Relaxed point defects in Ge2Li4ZnTeSe6 (Cc)

Each is one defect in a periodic cell, named by the atoms that it adds and removes. Nearby atoms may have rearranged, and its site needn't be the most stable one. Unless it was free, the lattice is the bulk crystal's, which may come from another functional.

Ge in place of one Te atom (Ge9Li16Se24Te3Zn4, charge -1, atomic moments summing to 0.5 μB), loosely relaxed in r2SCAN+rVV10:
56
Lattice="-9.1024 -3.473 0.0294 0.7603 0 -10.6174 9.1024 -10.419 -0.0294" pbc="T T T"
Ge 0.843 -11.661 -10.555
Se 4.029 -8.024 -10.369
Se -5.035 -4.466 -10.403
Ge 4.685 -5.814 -10.029
Ge -4.564 -2.178 -9.96
Se 7.944 -9.262 -9.777
Se -1.16 -5.832 -9.697
Zn -0.713 -8.237 -9.223
Zn -0.777 -1.188 -9.158
Te 2.626 -4.555 -8.933
Ge 2.602 -11.645 -8.819
Se -2.787 -9.11 -8.269
Li -5.907 -5.311 -8.252
Se -2.786 -2.18 -8.287
Li 3.151 -8.989 -8.215
Li 6.937 -8.047 -7.743
Li -2.197 -4.535 -7.684
Se 0.944 -8.167 -7.344
Se 0.956 -1.127 -7.331
Se 5.01 -9.285 -6.623
Li 1.683 -5.878 -6.636
Se -4.121 -5.81 -6.588
Li 1.698 -12.736 -6.539
Li 5.648 -11.644 -6.108
Li -3.486 -8.154 -6.025
Se -0.365 -11.455 -5.871
Se -0.318 -4.499 -5.888
Ge 0.276 -2.255 -5.373
Ge 0.272 -9.239 -5.349
Se 3.655 -5.919 -5.115
Se -5.395 -2.429 -5.049
Ge 4.316 -8.123 -4.749
Ge -4.786 -4.639 -4.702
Se -1.544 -8.074 -4.38
Se -1.562 -1.154 -4.38
Zn 7.978 -9.183 -3.881
Zn -1.101 -5.685 -3.883
Te 2.254 -9.347 -3.636
Te 2.236 -2.36 -3.621
Se 5.922 -8.234 -3
Se -3.164 -4.809 -2.958
Li 2.831 -12.034 -2.893
Li 2.83 -5.021 -2.947
Li -2.49 -9.361 -2.303
Li -2.571 -2.41 -2.305
Se 0.558 -12.677 -2.067
Se 0.577 -5.727 -2.039
Se 4.628 -11.554 -1.302
Se -4.468 -8.136 -1.269
Li 1.308 -8.032 -1.306
Li -7.789 -4.517 -1.255
Li 5.234 -9.224 -0.763
Li -3.888 -5.761 -0.701
Se -0.644 -9.429 -0.544
Se -0.698 -2.424 -0.534
Ge -0.109 -4.655 -0.046

Ge in place of one Li atom (Ge9Li15Se24Te4Zn4, charge +3), loosely relaxed in r2SCAN+rVV10:
56
Lattice="-9.1024 -3.473 0.0294 0.7603 0 -10.6174 9.1024 -10.419 -0.0294" pbc="T T T"
Se 4.011 -7.969 -10.368
Se -4.995 -4.537 -10.336
Ge 4.658 -5.757 -10.068
Ge -4.578 -2.303 -10.031
Se 7.898 -9.259 -9.709
Se -1.163 -5.84 -9.71
Zn -0.757 -8.224 -9.189
Zn -0.665 -1.156 -9.152
Te 2.549 -11.5 -8.924
Te 2.609 -4.551 -8.928
Se -2.826 -9.087 -8.291
Li 3.144 -8.876 -8.268
Li -5.928 -5.419 -8.223
Se -2.778 -2.178 -8.151
Li 7.028 -7.935 -7.725
Li -2.101 -4.677 -7.636
Se 0.938 -8.192 -7.351
Se 0.986 -1.122 -7.343
Li 1.713 -5.927 -6.676
Li 1.693 -12.729 -6.611
Se 5.045 -9.363 -6.571
Se -4.093 -5.866 -6.627
Ge 5.694 -11.606 -6.095
Li -3.402 -8.2 -6.012
Se -0.319 -11.456 -5.85
Se -0.275 -4.553 -5.869
Ge 0.34 -2.343 -5.462
Ge 0.258 -9.204 -5.348
Se 3.737 -6.041 -5.214
Se -5.27 -2.368 -5.123
Ge -4.662 -4.729 -4.74
Ge 4.26 -8.18 -4.552
Se -1.596 -1.136 -4.456
Se -1.538 -8.079 -4.343
Zn 7.992 -9.013 -3.861
Zn -1.053 -5.72 -3.823
Te 2.193 -9.357 -3.562
Te -6.89 -5.637 -3.61
Li 2.845 -4.989 -3.051
Se -3.138 -4.79 -2.971
Se 5.915 -8.327 -2.895
Li 2.817 -11.974 -2.85
Li -2.604 -9.348 -2.327
Li -2.637 -2.435 -2.258
Se 0.539 -12.762 -2.022
Se 0.619 -5.64 -2.041
Se -4.526 -8.086 -1.315
Li 1.283 -7.944 -1.26
Se 4.618 -11.534 -1.211
Li -7.858 -4.589 -1.085
Li -3.828 -5.793 -0.727
Se -0.72 -9.375 -0.59
Li 5.17 -9.183 -0.646
Se -0.807 -2.442 -0.497
Ge -0.168 -11.594 -0.089
Ge -0.104 -4.669 -0.02

Ge in place of one Li atom (Ge9Li15Se24Te4Zn4, charge +1), loosely relaxed in r2SCAN+rVV10:
56
Lattice="-9.1024 -3.473 0.0294 0.7603 0 -10.6174 9.1024 -10.419 -0.0294" pbc="T T T"
Se 4.057 -7.961 -10.423
Se -4.864 -4.563 -10.229
Ge 4.728 -5.768 -10.077
Ge -4.42 -2.288 -9.984
Se -0.967 -5.901 -9.893
Se 7.942 -9.279 -9.704
Zn -0.661 -8.297 -9.201
Zn -0.674 -1.225 -9.147
Te 2.666 -4.549 -8.986
Te 2.622 -11.526 -8.9
Se -2.768 -9.055 -8.298
Li 3.231 -8.822 -8.245
Li -5.985 -5.383 -8.163
Se -2.794 -2.07 -8.186
Ge -2.398 -4.673 -7.805
Li 6.911 -7.986 -7.681
Se 0.966 -8.166 -7.353
Se 0.935 -1.149 -7.276
Li 1.636 -5.851 -6.69
Li 1.669 -12.762 -6.559
Se 5.019 -9.315 -6.626
Se -4.33 -5.865 -6.391
Li -3.464 -8.213 -6.025
Li 5.556 -11.622 -5.924
Se -0.348 -11.442 -5.854
Se -0.433 -4.458 -5.943
Ge 0.284 -9.223 -5.353
Ge 0.213 -2.221 -5.308
Se 3.655 -5.947 -5.21
Se -5.5 -2.426 -4.984
Ge 4.311 -8.131 -4.77
Ge -4.92 -4.614 -4.52
Se -1.56 -8.089 -4.396
Se -1.596 -1.106 -4.329
Zn 7.989 -9.139 -3.873
Zn -1.179 -5.719 -3.911
Te 2.241 -9.298 -3.618
Te 2.139 -2.423 -3.524
Se 5.907 -8.256 -2.999
Li 2.917 -5.086 -3.024
Li 2.788 -11.928 -2.862
Se -3.165 -4.738 -2.928
Li -2.539 -9.368 -2.348
Li -2.532 -2.376 -2.284
Se 0.631 -5.699 -2.204
Se 0.582 -12.771 -2.009
Se 4.639 -11.56 -1.257
Se -4.454 -8.085 -1.317
Li 1.312 -7.971 -1.325
Li -7.7 -4.579 -1.111
Li -3.767 -5.785 -0.751
Li 5.249 -9.194 -0.734
Se -0.658 -9.431 -0.597
Se -0.671 -2.414 -0.525
Ge 0.046 -4.645 -0.175
Ge -0.079 -11.652 -0.055

Ge in place of one Li atom (Ge9Li15Se24Te4Zn4, charge +2, atomic moments summing to 0.7 μB), loosely relaxed in r2SCAN+rVV10:
56
Lattice="-9.1024 -3.473 0.0294 0.7603 0 -10.6174 9.1024 -10.419 -0.0294" pbc="T T T"
Se 4.024 -7.974 -10.379
Se -5.028 -4.556 -10.397
Ge 4.669 -5.766 -10.053
Ge -4.518 -2.329 -10.09
Se 7.91 -9.268 -9.696
Se -1.168 -5.83 -9.709
Zn -0.763 -8.21 -9.178
Zn -0.693 -1.194 -9.149
Te 2.593 -11.532 -8.94
Te 2.617 -4.551 -8.927
Se -2.822 -9.094 -8.271
Li 3.131 -8.89 -8.279
Se -2.8 -2.227 -8.303
Li -5.922 -5.381 -8.231
Li 6.988 -7.959 -7.702
Li -2.12 -4.642 -7.65
Se 0.936 -8.163 -7.347
Se 0.958 -1.157 -7.319
Li 1.663 -12.756 -6.636
Se 4.997 -9.287 -6.59
Li 1.711 -5.895 -6.649
Se -4.102 -5.829 -6.613
Ge 5.693 -11.628 -6.064
Li -3.429 -8.166 -6.012
Se -0.324 -11.443 -5.856
Se -0.294 -4.525 -5.87
Ge 0.258 -9.197 -5.35
Ge 0.343 -2.323 -5.38
Se 3.71 -5.962 -5.154
Se -5.406 -2.427 -5.076
Ge -4.713 -4.713 -4.712
Ge 4.268 -8.131 -4.608
Se -1.545 -8.074 -4.346
Se -1.464 -1.126 -4.28
Zn 8.011 -9.048 -3.863
Zn -1.066 -5.704 -3.847
Te 2.207 -9.343 -3.59
Te 2.255 -2.288 -3.606
Li 2.841 -5.018 -2.986
Se -3.135 -4.771 -2.971
Li 2.798 -11.972 -2.88
Se 5.919 -8.311 -2.932
Li -2.579 -9.364 -2.327
Li -2.597 -2.427 -2.249
Se 0.552 -12.719 -2.009
Se 0.602 -5.677 -2.035
Se 4.613 -11.527 -1.289
Se -4.494 -8.101 -1.294
Li 1.291 -7.977 -1.276
Li -7.848 -4.576 -1.176
Li 5.197 -9.193 -0.669
Li -3.831 -5.782 -0.738
Se -0.715 -9.378 -0.559
Se -0.757 -2.438 -0.504
Ge -0.146 -11.598 -0.055
Ge -0.102 -4.669 -0.024

Ge in place of one Zn atom (Ge9Li16Se24Te4Zn3, charge +2), loosely relaxed in r2SCAN+rVV10:
56
Lattice="-9.1024 -3.473 0.0294 0.7603 0 -10.6174 9.1024 -10.419 -0.0294" pbc="T T T"
Ge 0.657 -4.738 -10.538
Se 4.014 -7.959 -10.446
Se -5 -4.492 -10.395
Ge 4.698 -5.772 -10.068
Ge -4.432 -2.279 -10.096
Se 7.964 -9.334 -9.685
Se -1.2 -5.855 -9.666
Zn -0.741 -8.249 -9.106
Ge -0.729 -1.222 -9.125
Te 2.69 -11.457 -8.94
Te 2.637 -4.575 -8.876
Se -2.818 -9.144 -8.263
Li -5.889 -5.384 -8.277
Se -2.724 -2.155 -8.269
Li 3.233 -8.721 -8.229
Li 6.857 -8.012 -7.556
Li -2.145 -4.628 -7.626
Se 0.92 -1.206 -7.37
Se 0.956 -8.155 -7.331
Li 1.672 -12.734 -6.642
Se 4.965 -9.337 -6.601
Li 1.715 -5.893 -6.555
Se -4.122 -5.808 -6.621
Li 5.654 -11.606 -5.954
Li -3.464 -8.145 -6.02
Se -0.323 -11.445 -5.868
Se -0.327 -4.551 -5.868
Ge 0.287 -9.215 -5.331
Ge 0.224 -2.347 -5.297
Se 3.712 -5.93 -5.095
Se -5.437 -2.45 -5.146
Ge 4.312 -8.139 -4.725
Ge -4.784 -4.638 -4.742
Se -1.55 -8.096 -4.357
Se -1.521 -1.125 -4.334
Zn 8.004 -9.123 -3.899
Zn -1.171 -5.724 -3.869
Te 2.262 -2.418 -3.674
Te 2.224 -9.285 -3.581
Li 2.844 -11.946 -2.999
Se 5.932 -8.309 -2.981
Se -3.195 -4.762 -2.981
Li 2.842 -5.12 -2.926
Li -2.611 -9.383 -2.367
Li -2.586 -2.405 -2.367
Se 0.605 -12.716 -2.04
Se 0.517 -5.591 -2.015
Se 4.665 -11.522 -1.326
Se -4.487 -8.057 -1.281
Li 1.214 -7.958 -1.299
Li -7.721 -4.563 -1.316
Li 5.197 -9.181 -0.742
Li -3.825 -5.741 -0.748
Se -0.78 -9.451 -0.523
Se -0.717 -2.392 -0.437
Ge 0.019 -11.611 -0.07

Ge in place of one Zn atom (Ge9Li16Se24Te4Zn3, charge +1, atomic moments summing to 0.7 μB), loosely relaxed in r2SCAN+rVV10:
56
Lattice="-9.1024 -3.473 0.0294 0.7603 0 -10.6174 9.1024 -10.419 -0.0294" pbc="T T T"
Se 4.031 -7.968 -10.391
Se -5.043 -4.505 -10.371
Ge -4.452 -2.292 -10.053
Ge 4.695 -5.77 -10.044
Se 7.854 -9.112 -9.727
Se -1.177 -5.812 -9.684
Ge -0.718 -1.157 -9.21
Zn -0.741 -8.191 -9.144
Te 2.62 -11.489 -8.919
Te 2.619 -4.568 -8.923
Se -2.805 -9.094 -8.26
Se -2.778 -2.157 -8.28
Li 3.213 -8.798 -8.212
Li -5.907 -5.376 -8.22
Li 6.875 -7.966 -7.568
Li -2.144 -4.58 -7.621
Se 0.951 -8.153 -7.336
Se 0.942 -1.222 -7.276
Li 1.697 -12.791 -6.594
Se 4.997 -9.33 -6.607
Li 1.702 -5.878 -6.59
Se -4.11 -5.811 -6.592
Li 5.661 -11.635 -5.986
Li -3.478 -8.148 -6.019
Se -0.314 -11.464 -5.862
Se -0.31 -4.532 -5.844
Ge 0.281 -9.229 -5.345
Ge 0.287 -2.332 -5.252
Se 3.693 -5.935 -5.113
Se -5.416 -2.461 -5.079
Ge 4.315 -8.139 -4.742
Ge -4.776 -4.662 -4.7
Se -1.555 -8.109 -4.38
Se -1.52 -1.144 -4.329
Zn 7.991 -9.161 -3.899
Zn -1.129 -5.738 -3.873
Te 2.242 -9.32 -3.615
Te 2.285 -2.416 -3.583
Li 2.821 -11.975 -2.953
Se 5.929 -8.28 -2.996
Se -3.163 -4.802 -2.959
Li 2.857 -5.114 -2.931
Li -2.58 -9.366 -2.353
Li -2.61 -2.425 -2.381
Se 0.576 -5.747 -2.051
Se 0.56 -12.682 -2.012
Se 4.638 -11.543 -1.306
Se -4.477 -8.081 -1.271
Li 1.316 -8.019 -1.31
Li -7.767 -4.545 -1.286
Li 5.168 -9.177 -0.783
Li -3.851 -5.742 -0.719
Se -0.717 -9.336 -0.559
Se -0.694 -2.498 -0.631
Ge -0.077 -11.541 -0.063
Ge -0.082 -4.741 -0.033

Li in place of one Zn atom (Ge16Li33Se48Te8Zn7, charge -1), loosely relaxed in r2SCAN+rVV10:
112
Lattice="0.7603 6.946 -10.6174 0.7603 -6.946 -10.6174 -18.2048 0 0.0587" pbc="T T T"
Se -11.178 1.348 -18.852
Li -5.183 1.568 -18.795
Li -10.519 -0.992 -18.247
Se -16.497 -1.2 -17.896
Li -6.666 -2.374 -17.204
Se -12.438 -2.3 -17.169
Li -15.762 1.087 -17.159
Se -3.337 1.161 -17.193
Li -2.73 -1.181 -16.631
Li -11.841 2.267 -16.621
Se 0.429 2.447 -16.466
Se -8.664 -1.021 -16.433
Ge 1.04 -2.269 -15.957
Ge -8.044 1.218 -15.936
Se -4.674 -2.418 -15.688
Se -13.797 1.058 -15.626
Ge -13.132 -1.144 -15.288
Ge -4.042 2.321 -15.316
Se -0.789 -1.13 -14.985
Se -9.903 2.323 -14.96
Zn -0.37 1.263 -14.468
Zn -9.456 -2.202 -14.443
Te -15.202 -2.37 -14.169
Te -6.091 1.085 -14.173
Se -2.434 -4.788 -13.569
Se -2.422 2.162 -13.561
Li -14.637 -5.039 -13.473
Li -5.53 -1.567 -13.513
Se -11.53 -1.312 -13.535
Li -14.639 1.928 -13.469
Li -1.802 -2.413 -12.952
Li -1.801 4.537 -12.953
Li -10.887 1.072 -12.912
Se -7.784 -2.218 -12.611
Se -16.883 1.217 -12.582
Se -7.754 4.617 -12.648
Li -7.083 -4.521 -11.851
Se -3.717 -1.152 -11.888
Se -12.826 2.336 -11.857
Li -6.986 2.388 -11.87
Se -3.718 5.8 -11.892
Se -12.849 -4.631 -11.847
Li -16.144 -1.07 -11.849
Li -16.145 5.885 -11.846
Li -3.128 -5.743 -11.322
Li -12.188 -2.289 -11.27
Li -3.104 1.19 -11.326
Li -12.203 4.683 -11.287
Se -9.033 -5.963 -11.227
Se 0.047 -2.432 -11.162
Se 0.051 4.516 -11.158
Se -9.014 1.103 -11.148
Ge -8.438 5.762 -10.703
Ge 0.651 -4.661 -10.636
Ge -8.49 -1.146 -10.616
Ge 0.654 2.285 -10.643
Se -5.069 -4.511 -10.354
Se -14.167 5.896 -10.353
Se -14.159 -1.039 -10.342
Se -5.023 2.428 -10.344
Ge -4.434 -2.302 -10.006
Ge -13.51 1.165 -9.981
Ge -4.417 4.646 -10.007
Ge -13.503 -5.797 -9.946
Se -1.188 -5.802 -9.682
Se -10.267 -2.268 -9.652
Se -1.174 1.144 -9.672
Se -10.259 4.646 -9.667
Li -9.826 -4.725 -9.187
Zn -0.755 -1.249 -9.164
Zn -9.848 2.27 -9.163
Zn -0.75 5.708 -9.16
Te -15.6 -4.589 -8.864
Te -6.489 -1.078 -8.898
Te -15.584 2.375 -8.857
Te -6.493 5.847 -8.927
Se -2.813 -2.14 -8.255
Se -2.804 4.807 -8.252
Li -15.018 -1.927 -8.184
Se -11.904 1.36 -8.233
Li -5.923 1.563 -8.2
Li -15.003 5.048 -8.183
Li -2.186 -4.518 -7.646
Li -11.263 -1.034 -7.646
Li -2.185 2.429 -7.645
Se -8.159 -4.664 -7.27
Se -17.265 -1.196 -7.28
Se -8.17 2.281 -7.307
Li -7.411 -2.405 -6.564
Se -13.198 -2.311 -6.558
Se -4.101 1.163 -6.58
Li -16.524 1.085 -6.535
Li -3.487 -1.181 -6.016
Li -12.598 2.301 -5.986
Se -9.428 -1.021 -5.816
Se -0.333 2.447 -5.847
Ge 0.277 -2.268 -5.343
Ge -8.844 1.211 -5.309
Se -5.419 -2.41 -5.049
Se -14.539 1.056 -5.028
Ge -13.885 -1.151 -4.68
Ge -4.806 2.322 -4.705
Se -1.551 -1.13 -4.369
Se -10.668 2.358 -4.348
Zn -10.218 -2.245 -3.835
Zn -1.132 1.262 -3.848
Te -15.966 -2.354 -3.552
Te -6.877 1.142 -3.574
Li -6.299 -1.533 -2.902
Se -12.279 -1.317 -2.931
Li -11.666 1.066 -2.307
Se -17.653 1.22 -1.964
